Relaxed point defects in Na2Hg3S4 (Pbca)

Each is one defect in a periodic cell, named by the atoms that it adds and removes. Nearby atoms may have rearranged, and its site needn't be the most stable one. Unless it was free, the lattice is the bulk crystal's, which may come from another functional.

One S vacancy (Hg24Na16S31, charge +2), loosely relaxed in r2SCAN:
71
Lattice="-7.4483 0 8.2918 7.4483 0 8.2918 0 14.0071 0" pbc="T T T"
S -0.039 3.249 0.844
Na -0.518 8.341 0.868
Hg -1.663 4.384 2.259
S -1.864 6.854 2.922
S -1.695 13.809 2.892
Na 0.596 1.588 3.119
Hg 3.663 0.042 4.091
Hg 0.065 6.85 4.28
S 0.007 3.844 4.971
S 3.832 10.725 5.048
Na 4.304 5.354 5.138
Na -3.271 5.581 5.101
S -3.578 10.84 5.06
Na -0.679 12.628 5.303
S 1.699 0.223 5.377
S 2.075 7.163 5.504
Hg 2.006 2.646 6.068
Hg 5.131 9.142 6.214
Hg 1.663 9.47 6.259
Hg 5.723 2.65 6.394
Hg -1.77 2.98 6.368
Hg -2.072 9.572 6.492
S 5.437 0.209 7.048
S -1.913 0.456 6.991
Na -4.075 12.835 7.012
S 5.734 6.989 7.063
S -1.694 7.16 7.057
Na 3.059 12.456 7.188
S -3.87 3.83 7.448
Na 0.6 5.463 7.416
S 0.077 10.841 7.401
S 3.646 3.743 7.478
Hg 0.031 0.22 8.3
Hg -3.672 6.919 8.347
Hg 3.776 6.76 8.399
S 3.697 10.177 9.125
Hg -5.52 11.221 9.1
S -0.062 3.233 9.16
Na -3.249 1.563 9.256
Na 4.262 1.61 9.251
Na -0.453 8.484 9.342
S -3.443 9.945 9.274
S -5.475 13.725 9.491
S 2.009 13.817 9.541
S 1.827 6.734 9.707
S -5.644 6.808 9.656
Hg 4.929 11.889 10.1
Hg -5.443 4.351 10.247
Hg 1.518 11.461 10.187
Hg 1.985 4.195 10.266
Hg -1.718 4.306 10.601
Hg -2.043 11.341 10.701
S -1.9 6.759 11.208
S -1.795 13.779 11.151
Na 0.373 1.529 11.488
Na -4.132 8.425 11.541
Na 3.244 8.592 11.505
S -3.799 3.178 11.601
S 3.753 3.251 11.644
S 0.098 10.191 11.658
Hg 3.691 0.233 12.334
Hg 0.083 6.96 12.474
S -0.104 3.786 13.283
Na -0.657 12.406 13.543
S 1.704 0.258 13.616
S 2.007 7.278 13.793
Hg 1.967 2.674 14.335
Hg 1.722 9.815 14.253
Na 0.706 5.427 15.592
S 0.019 10.631 15.858
Hg 0.001 0.101 16.552

One S vacancy (Hg24Na16S31, charge -2), relaxed in r2SCAN:
71
Lattice="-7.4483 0 8.2918 7.4483 0 8.2918 0 14.0071 0" pbc="T T T"
S -0.12 3.332 0.83
Na -0.483 8.51 0.98
Hg -1.952 11.358 2.32
Hg -1.684 4.291 2.492
S -1.936 6.857 2.846
S -1.631 13.862 2.916
Na 0.626 1.712 3.149
S 0.155 10.283 3.305
Hg -3.674 0.065 4.094
Hg 0.014 7.117 4.147
Hg 2.704 13.526 4.297
S -0.341 3.881 4.872
Na 4.04 5.498 5.028
S -3.531 10.776 4.979
S 3.959 10.768 5.11
Na -3.063 5.41 5.188
Na -0.569 12.469 5.243
S 1.98 7.325 5.433
Hg -5.446 2.61 6.095
Hg 1.828 9.825 6.099
Hg 1.802 1.681 6.342
Hg -1.649 2.457 6.287
Hg 5.534 3.091 6.399
Hg -1.983 9.58 6.41
Hg 5.512 9.502 6.481
S 5.42 0.414 6.858
S 5.825 7.098 6.995
S -1.996 0.165 7.109
S -1.657 7.17 7.062
Na 0.72 5.299 7.165
Na -4.361 12.424 7.187
S -3.82 3.74 7.49
S 3.545 3.947 7.497
S 0.079 10.777 7.474
Na 3.528 12.468 7.451
Hg 3.83 6.681 8.245
Hg -3.658 6.987 8.293
Hg -0.045 0.11 8.539
S -0.097 3.259 9.113
Na 4.303 1.696 9.227
S -3.567 10.227 9.181
S 3.86 10.264 9.194
Na -3.298 1.502 9.367
Na -0.472 8.56 9.376
S -5.577 13.831 9.409
S 1.819 6.8 9.522
S 2.125 13.808 9.549
S -5.615 6.876 9.596
Hg -5.792 11.358 9.996
Hg -5.46 4.356 10.107
Hg 1.952 4.371 10.205
Hg 1.721 11.448 10.294
Hg -2.334 11.9 10.319
Hg -1.809 4.183 10.565
S -1.631 13.983 11.092
S -1.927 6.733 11.166
Na 0.636 1.541 11.441
Na 3.235 8.503 11.373
Na -4.089 8.597 11.508
S 3.562 3.228 11.619
S -3.893 3.256 11.618
S 0.178 10.215 11.662
Hg 0.059 6.855 12.439
S -0.041 3.712 13.266
Na -0.696 12.513 13.334
S 1.777 0.171 13.654
S 2.051 7.184 13.677
Hg 1.608 9.727 13.976
Na 0.674 5.462 15.558
S 0.178 10.778 15.712
Hg -0.089 0.121 16.426

One Na vacancy (Hg24Na15S32, charge -1), loosely relaxed in r2SCAN:
71
Lattice="-7.4483 0 8.2918 7.4483 0 8.2918 0 14.0071 0" pbc="T T T"
Hg 0.042 0.167 0.136
S -0.155 3.296 0.679
Na -0.478 8.476 0.982
Hg -2.007 11.443 2.24
Hg -1.711 4.175 2.345
S -1.936 6.735 2.842
S -1.743 13.844 2.871
S 0.087 10.237 3.263
Hg 3.674 0.067 4.097
Hg 0.006 7.036 4.152
S -0.204 3.925 5.015
S -3.66 10.749 4.971
S 3.851 10.797 4.999
Na -0.415 12.559 5.035
Na -3.162 5.456 5.132
Na 4.166 5.538 5.086
S 1.955 7.285 5.463
S 1.831 0.157 5.552
Hg 1.855 2.673 5.829
Hg 1.755 9.773 6.026
Hg -1.721 2.575 6.343
Hg 5.619 2.76 6.391
Hg 5.453 9.609 6.387
Hg -1.989 9.712 6.407
S -1.949 0.166 6.986
S -1.791 7.229 7.013
S 5.685 7.164 6.983
S 5.557 0.282 7.072
Na 0.508 5.517 7.336
Na -4.249 12.462 7.274
S -3.811 3.735 7.424
S 3.503 3.773 7.359
Na 3.353 12.533 7.353
S 0.07 10.787 7.452
Hg -3.749 6.969 8.324
Hg 3.738 6.965 8.304
Hg 0.015 13.955 8.281
S -0.092 3.241 9.133
S -3.64 10.226 9.135
S 3.845 10.21 9.15
Na -3.159 1.541 9.267
Na 4.192 1.537 9.273
Na -0.537 8.55 9.288
S -5.365 13.8 9.543
S 1.78 6.807 9.611
S 1.96 13.763 9.605
S -5.669 6.682 9.656
Hg -5.565 3.966 10.158
Hg 1.983 4.319 10.176
Hg 1.757 11.267 10.182
Hg -5.765 11.422 10.156
Hg -1.722 4.373 10.541
Hg -2.024 11.378 10.537
S -1.773 13.822 11.15
S -1.948 6.839 11.163
Na -4.274 8.556 11.431
Na 0.494 1.48 11.466
Na 3.314 8.491 11.471
S 3.604 3.204 11.611
S -3.753 3.263 11.597
S 0.057 10.269 11.601
Hg 0.027 7.01 12.434
Hg 3.719 13.977 12.428
S -0.097 3.74 13.259
Na -0.552 12.515 13.501
S 1.763 0.175 13.734
S 1.999 7.194 13.71
Hg 1.953 2.659 14.336
Hg 1.729 9.665 14.323
Na 0.566 5.517 15.594
S 0.069 10.731 15.739

One Hg vacancy (Hg23Na16S32, charge -2), relaxed in r2SCAN:
71
Lattice="-7.4483 0 8.2918 7.4483 0 8.2918 0 14.0071 0" pbc="T T T"
S -0.121 3.301 0.824
Na -0.403 8.486 0.921
Hg 1.365 11.968 2.129
Hg -1.753 4.24 2.38
S -1.979 6.807 2.84
S -1.806 13.747 2.826
Na 0.435 1.445 2.961
S 0.138 10.251 3.207
Hg -0.029 6.962 4.144
S -0.098 3.724 4.918
S 3.748 10.722 4.93
S -3.549 10.763 5.004
Na -3.222 5.489 5.127
Na 4.284 5.4 5.226
Na -0.721 12.404 5.177
S 1.609 0.166 5.27
S 1.977 7.174 5.363
Hg 1.701 9.586 6.024
Hg 2.097 2.399 6.139
Hg -5.452 2.734 6.082
Hg -1.708 2.664 6.379
Hg 5.491 9.842 6.364
Hg -2.109 9.721 6.744
S 5.321 0.026 7.048
S -1.996 0.198 7.044
S -1.731 7.168 7.011
S 5.643 7.268 6.978
Na 0.607 5.418 7.22
Na 3.057 12.499 7.157
S -3.767 3.767 7.476
S 3.426 3.841 7.498
S 0.164 10.797 7.451
Na -4.366 12.52 7.452
Hg -0.003 0.001 8.29
Hg -3.7 6.883 8.295
Hg 3.695 7.12 8.294
Na 4.375 1.52 9.148
S -0.173 3.217 9.126
S -3.444 10.192 9.089
S 3.763 10.234 9.092
Na -3.013 1.55 9.379
Na -0.587 8.585 9.36
S 1.999 13.818 9.524
S -5.649 6.73 9.609
S 1.731 6.841 9.585
S -5.278 13.985 9.616
Hg 2.097 4.288 9.856
Hg -5.498 4.151 10.218
Hg 1.707 11.353 10.177
Hg 5.437 11.294 10.478
Hg -2.058 11.574 10.468
Hg -1.695 4.442 10.559
S -1.98 6.846 11.225
S -1.605 13.842 11.31
Na 0.705 1.602 11.396
Na -4.293 8.608 11.353
Na 3.217 8.53 11.466
S 3.546 3.246 11.583
S -3.742 3.282 11.642
S 0.106 10.289 11.654
Hg -3.768 0.025 12.342
Hg 0.024 7.057 12.448
Hg 3.715 14.001 12.442
S -0.157 3.749 13.362
Na -0.466 12.571 13.65
S 1.793 0.26 13.768
S 1.972 7.21 13.753
Hg 1.761 9.785 14.22
Hg -1.357 2.014 14.455
Na 0.396 5.507 15.661
S 0.11 10.699 15.763

One interstitial S atom (Hg24Na16S33, charge -2), loosely relaxed in r2SCAN:
73
Lattice="-7.4483 0 8.2918 7.4483 0 8.2918 0 14.0071 0" pbc="T T T"
S 0.054 3.257 0.82
Na -0.433 8.499 1.012
Hg -1.916 11.258 2.203
Hg -1.589 4.219 2.326
S -1.919 6.792 2.802
S -1.649 13.765 2.75
Na 0.574 1.656 3.31
S 0.143 10.263 3.317
S 3.191 3.093 3.851
Hg 3.638 0.123 4.179
Hg -0.036 6.92 4.23
Na -3.432 5.542 4.758
S -3.559 10.826 5.015
S -0.335 3.866 5.081
Na 4.102 5.559 5.094
S 3.843 10.789 5.051
Na -0.575 12.525 5.193
S 1.702 0.153 5.547
S 1.918 7.264 5.53
Hg -5.313 2.052 5.952
Hg 1.715 9.75 6.069
Hg 1.815 2.723 6.245
Hg 5.398 9.539 6.446
Hg -2.026 9.578 6.433
S -4.641 4.118 6.682
Hg -2.002 3.223 6.758
S 5.515 0.352 6.894
S -2.075 0.459 6.978
S -1.768 7.183 7.004
S 5.703 7.152 7.081
Na 3.302 12.524 7.277
Na -4.092 12.553 7.345
Na 0.47 5.513 7.393
S 3.816 3.858 7.481
S 0.036 10.799 7.478
Hg -0.056 0.168 8.199
Hg 7.419 0.17 8.261
Hg -3.658 6.889 8.414
Hg 3.729 6.879 8.373
S 0.487 2.979 8.667
S -2.836 4.113 9.038
S 3.812 10.214 9.141
S -3.668 10.296 9.131
Na 4.256 1.554 9.158
Na -0.514 8.463 9.343
Na -3.245 1.467 9.431
S 1.969 13.767 9.444
S -5.508 13.867 9.535
S 1.794 6.7 9.717
S -5.657 6.809 9.694
Hg 2.155 4.107 10.07
Hg -5.747 11.436 10.149
Hg 1.69 11.388 10.108
Hg -5.349 4.355 10.354
Hg -1.994 11.347 10.537
Hg -1.478 4.063 10.972
S -1.822 13.824 11.182
Na 0.561 1.377 11.272
S -2.014 6.966 11.291
Na 3.238 8.585 11.448
S 3.8 3.089 11.535
Na -4.251 8.597 11.49
S 0.09 10.307 11.583
Hg 3.783 13.848 12.252
Hg -0.049 7.238 12.524
S -0.048 3.671 12.895
Na -0.754 12.415 13.473
S 1.745 13.843 13.501
S 1.96 7.409 13.761
Hg 1.752 9.871 14.362
Hg -1.733 2.967 14.525
Na 0.569 5.513 15.663
S 0.013 10.81 15.775

One interstitial Na atom (Hg24Na17S32, charge +1), relaxed in r2SCAN:
73
Lattice="-7.4483 0 8.2918 7.4483 0 8.2918 0 14.0071 0" pbc="T T T"
S -0.094 3.258 0.848
Na -0.644 8.575 0.996
Hg -1.641 4.473 2.249
S -1.994 6.85 2.876
S -1.81 13.827 2.941
Na 0.507 1.529 3.167
S -0.004 10.249 3.361
Hg -0.008 7.081 4.14
Hg 3.718 13.929 4.222
Hg -3.761 0.026 4.264
S -0.092 3.76 4.966
S -3.671 10.798 5.006
S 3.767 10.762 4.982
Na -0.487 12.516 5.135
Na 4.293 5.413 5.154
Na -3.083 5.585 5.157
S 1.975 7.184 5.41
S 1.734 0.214 5.462
Hg 2.016 2.697 5.997
Hg 1.719 9.624 6.052
Hg -1.707 2.597 6.36
Hg 5.449 9.738 6.397
Hg -1.958 9.77 6.384
Hg 5.841 2.483 6.53
S 5.662 7.249 6.976
S -1.752 7.287 7.009
S 5.432 0.07 7.077
S -1.984 0.183 7.076
S -3.813 3.789 7.284
Na 0.45 5.479 7.251
Na 3.135 12.428 7.315
S 3.68 3.731 7.425
Na -4.239 12.458 7.358
S 0.114 10.784 7.466
Na -5.504 1.796 8.01
Hg 3.684 7.025 8.237
Hg -3.745 7.095 8.257
Hg 0.029 13.936 8.291
Hg 7.315 13.622 8.432
S -0.164 3.171 9.121
S -3.6 10.245 9.156
S 3.815 10.222 9.154
Na 4.217 1.477 9.283
Na -0.48 8.541 9.274
Na -2.708 1.535 9.473
S 1.733 6.772 9.536
S -5.739 6.898 9.53
S 1.97 13.778 9.618
S -5.556 13.663 9.673
Hg 2.001 4.275 9.954
Hg -5.356 4.573 10.244
Hg 1.746 11.325 10.209
Hg -5.668 11.072 10.256
Hg -1.686 4.432 10.546
Hg -1.966 11.27 10.646
Hg 5.382 11.402 10.589
S -1.974 6.834 11.152
S -1.721 13.723 11.289
Na 3.152 8.533 11.433
Na 0.488 1.477 11.457
S -3.836 3.195 11.484
S 3.623 3.246 11.475
Na -4.192 8.493 11.506
S 0.125 10.202 11.637
Hg -0.005 7.041 12.439
S -0.277 3.806 13.245
Na -0.352 12.506 13.461
Hg 2.105 3.214 13.691
S 1.969 7.185 13.722
S 1.75 0.396 13.842
Hg 1.739 9.649 14.322
Na 0.431 5.511 15.609
S 0.091 10.725 15.769

One interstitial Hg atom (Hg25Na16S32, charge +2), loosely relaxed in r2SCAN:
73
Lattice="-7.4483 0 8.2918 7.4483 0 8.2918 0 14.0071 0" pbc="T T T"
S -0.276 3.147 0.73
Na -0.854 8.627 1
Hg -1.573 4.504 2.199
S -2.022 6.821 2.883
S -1.807 13.904 2.974
Na 0.489 1.674 3.141
S -0.109 10.301 3.302
Hg -0.041 7.082 4.145
Hg 3.692 13.94 4.178
S -0.173 3.809 4.993
S -3.701 10.789 4.975
S 3.756 10.762 4.968
Na -3.066 5.44 5.118
Na -0.537 12.47 5.109
Na 4.355 5.363 5.177
S 1.671 0.231 5.375
S 1.956 7.149 5.391
Hg 2.096 2.587 6.031
Hg 1.704 9.6 6.02
Hg -1.422 2.205 6.171
Hg -1.981 9.722 6.309
Hg 5.453 9.742 6.381
Hg 5.816 2.578 6.603
S 5.33 0.12 7.003
S -1.786 7.232 6.985
S 5.663 7.239 6.956
S -2.017 0.101 7.146
Na 0.488 5.423 7.285
Na 3.114 12.418 7.284
Na -4.427 12.498 7.285
S -3.932 3.715 7.406
S 3.595 3.815 7.442
S 0.078 10.741 7.431
Hg 3.68 6.994 8.211
Hg -3.793 7.15 8.208
Hg 0.036 13.804 8.317
Hg 7.236 13.792 8.334
Hg -5.132 1.983 8.54
S -0.055 3.146 9.138
S 3.83 10.189 9.141
S -3.634 10.354 9.071
Na -0.483 8.506 9.238
Na 4.237 1.555 9.294
Na -2.393 1.65 9.492
S 1.735 6.786 9.538
S -5.78 6.984 9.527
S 1.991 13.713 9.616
S -5.636 13.877 9.583
Hg 2.094 4.357 10.07
Hg -5.711 10.686 10.199
Hg 1.738 11.243 10.214
Hg -1.49 4.532 10.467
Hg -5.06 4.932 10.488
Hg 5.257 11.618 10.454
Hg -1.992 11.259 10.662
S -1.952 6.824 11.16
S -1.734 13.724 11.282
Na 0.506 1.479 11.467
S -3.829 3.213 11.481
Na 3.183 8.494 11.471
S 3.641 3.249 11.58
Na -4.103 8.454 11.605
S 0.074 10.163 11.622
Hg 3.634 0.069 12.522
Hg 0.013 6.997 12.482
S -0.314 3.807 13.213
Na -0.389 12.509 13.458
Hg 2.023 3.122 13.741
S 1.996 7.139 13.746
S 1.713 0.391 13.83
Hg 1.73 9.608 14.322
Na 0.432 5.431 15.638
S 0.099 10.746 15.751

S in place of one Hg atom (Hg23Na16S33, charge +2), relaxed in r2SCAN:
72
Lattice="-7.4483 0 8.2918 7.4483 0 8.2918 0 14.0071 0" pbc="T T T"
S -0.101 3.246 0.879
Na -0.427 8.424 1.045
Hg -1.673 4.358 2.369
S -1.769 13.879 2.814
S -1.968 6.83 2.965
S -0.138 10.295 3.091
Na 0.487 1.485 3.158
Hg 0.002 7.138 4.208
S 0.018 3.852 5.015
S -3.669 10.817 4.995
Na -0.604 12.42 5.021
Na -3.269 5.472 5.143
Na 4.445 5.407 5.179
S 3.623 10.482 5.214
S 1.744 0.159 5.384
S 1.72 9.732 5.462
S 1.951 7.572 5.557
Hg 2.037 2.57 6.056
Hg -2.458 9.134 6.075
Hg 5.718 2.617 6.394
Hg -1.708 2.77 6.358
S -1.909 0.251 6.947
S 5.471 0.191 6.995
Hg 5.336 9.699 6.969
S 0.73 10.447 7.025
S -1.701 7.142 7.111
S 5.7 7.177 7.08
Na -4.182 12.508 7.309
Na 3.126 12.54 7.333
S 3.629 3.788 7.433
Na 0.604 5.355 7.4
S -3.772 3.782 7.473
Hg 0.022 0.205 8.281
Hg -3.695 6.836 8.396
Hg 3.768 6.865 8.397
S -0.043 3.198 9.146
S -3.656 10.224 9.135
S 3.658 10.303 9.103
Na -3.252 1.516 9.203
Na 4.345 1.607 9.274
Na -0.439 8.436 9.322
S 2.007 13.956 9.548
S 1.779 6.705 9.642
S -5.472 13.787 9.559
S -5.641 6.715 9.719
Hg -5.778 11.292 10.12
Hg 2.016 4.219 10.234
Hg -5.483 4.181 10.262
Hg 1.577 11.655 10.262
Hg -2.057 11.48 10.418
Hg 5.31 11.5 10.381
Hg -1.718 4.218 10.578
S -1.743 13.839 11.133
S -1.903 6.715 11.174
Na -4.049 8.462 11.317
Na 3.103 8.605 11.357
Na 0.511 1.558 11.523
S 0.042 10.258 11.454
S -3.759 3.187 11.649
S 3.701 3.243 11.673
Hg -3.75 0.084 12.358
Hg 3.741 0.145 12.417
Hg 0.044 6.928 12.481
S -0.089 3.811 13.337
Na -0.449 12.566 13.37
S 1.796 0.246 13.746
S 1.992 7.267 13.773
Hg 1.575 9.686 14.276
Hg 1.987 2.71 14.369
S 0.032 10.929 15.648
Na 0.519 5.469 15.695
Hg 0.009 0.014 16.566

Na in place of one Hg atom (Hg23Na17S32, charge -1), loosely relaxed in r2SCAN:
72
Lattice="-7.4483 0 8.2918 7.4483 0 8.2918 0 14.0071 0" pbc="T T T"
Hg -0.018 13.99 0.021
S -0.08 3.249 0.849
Na -0.512 8.517 1.016
Hg -1.734 4.364 2.239
Hg -1.982 11.32 2.283
S -1.929 6.804 2.865
S -1.804 13.811 2.855
Na 0.488 1.52 3.167
S 0.077 10.269 3.384
Hg 0.051 6.958 4.155
S 3.981 10.891 4.915
S -0.114 3.744 4.992
S -3.631 10.739 5.005
Na -3.171 5.508 5.132
Na 4.204 5.454 5.093
Na -0.51 12.556 5.128
S 2.013 7.131 5.415
S 1.769 0.225 5.451
Na 1.649 9.757 5.767
Hg 1.958 2.704 6.052
Hg -1.737 2.612 6.398
Hg 5.718 2.659 6.405
Hg 5.39 9.586 6.371
Hg -1.854 9.962 6.511
S -2.034 0.194 6.991
S 5.463 0.205 7.035
S 5.707 7.173 7.01
S -1.756 7.32 6.958
Na 0.486 5.54 7.275
Na 3.223 12.443 7.296
Na -4.263 12.468 7.333
S -3.822 3.776 7.419
S 3.647 3.748 7.453
S 0.115 10.937 7.583
Hg 3.714 6.981 8.257
Hg -3.697 7.077 8.263
Hg -0.049 13.817 8.252
S -0.074 3.262 9.099
S 3.847 10.215 9.138
S -3.632 10.239 9.166
Na -3.254 1.485 9.262
Na 4.185 1.513 9.274
Na -0.454 8.592 9.253
S -5.658 6.833 9.566
S 1.776 6.812 9.583
S -5.518 13.772 9.611
S 1.934 13.775 9.554
Hg 1.984 4.34 10.168
Hg -5.446 4.385 10.17
Hg -5.712 11.236 10.174
Hg 1.755 11.315 10.175
Hg -1.74 4.321 10.519
Hg -2 11.246 10.715
S -1.932 6.795 11.116
S -1.778 13.812 11.117
Na 0.476 1.499 11.392
Na -4.163 8.492 11.506
Na 3.251 8.511 11.466
S -3.814 3.226 11.553
S 3.641 3.251 11.575
S 0.159 10.212 11.648
Hg -3.722 0.025 12.438
Hg 0.027 6.985 12.414
Hg 3.676 13.965 12.439
S -0.089 3.737 13.267
Na -0.625 12.433 13.463
S 1.706 0.178 13.718
S 1.978 7.194 13.717
Hg 1.996 2.635 14.313
Hg 1.75 9.684 14.35
Na 0.545 5.472 15.586
S 0.077 10.724 15.783

Hg in place of one Na atom (Hg25Na15S32, charge +1), loosely relaxed in r2SCAN:
72
Lattice="-7.4483 0 8.2918 7.4483 0 8.2918 0 14.0071 0" pbc="T T T"
Na -0.545 8.496 0.987
S 0.024 2.995 1.287
Hg -1.973 11.209 2.256
Hg -1.72 4.285 2.448
S -1.783 13.745 2.78
S -1.957 6.763 2.868
Hg 0.511 1.379 3.113
S 0.088 10.221 3.315
Hg 3.678 0.078 4.096
Hg -3.708 13.973 4.127
Hg 0.007 6.994 4.163
S -3.614 10.799 4.959
S 3.782 10.783 4.988
S -0.19 3.908 5.145
Na -0.521 12.478 5.108
S 1.591 0.466 5.171
Na -3.27 5.512 5.17
Na 4.378 5.475 5.175
S 1.996 7.166 5.424
Hg 1.722 9.594 6.04
Hg -5.43 2.58 6.051
Hg 1.922 3.091 6.087
Hg -1.966 9.733 6.398
Hg 5.435 9.662 6.373
Hg -1.783 2.731 6.563
S 5.399 0.107 6.952
S -1.999 0.239 7.006
S 5.716 7.212 7.008
S -1.796 7.265 6.99
Na 3.209 12.359 7.333
Na -4.176 12.464 7.269
Na 0.394 5.609 7.422
S 0.12 10.801 7.419
S 3.777 3.696 7.472
S -3.91 3.813 7.497
Hg -0.027 0.016 8.272
Hg 3.744 6.998 8.286
Hg -3.744 7.056 8.293
S -0.04 3.247 9.142
S -3.608 10.21 9.124
S 3.773 10.22 9.138
Na -3.301 1.529 9.287
Na 4.237 1.505 9.273
Na -0.533 8.572 9.278
S -5.528 13.699 9.482
S 1.967 13.793 9.495
S -5.732 6.786 9.551
S 1.777 6.826 9.582
Hg -5.7 11.212 10.136
Hg 2.038 4.386 10.193
Hg 1.705 11.356 10.172
Hg -5.303 4.477 10.306
Hg -1.66 4.319 10.593
Hg -2.029 11.351 10.589
S -1.95 6.803 11.132
S -1.782 13.819 11.151
Na 0.566 1.522 11.41
Na 3.239 8.532 11.447
Na -4.193 8.503 11.48
S 3.596 3.191 11.626
S 0.072 10.257 11.594
S -3.715 3.24 11.657
Hg 0.017 7.08 12.399
S -0.064 3.765 13.339
Na -0.531 12.464 13.382
S 1.761 0.166 13.692
S 1.978 7.279 13.69
Hg 1.746 9.769 14.281
Hg -1.695 2.494 14.572
Na 0.617 5.546 15.483
S 0.063 10.75 15.738
Hg -0.042 13.81 16.456
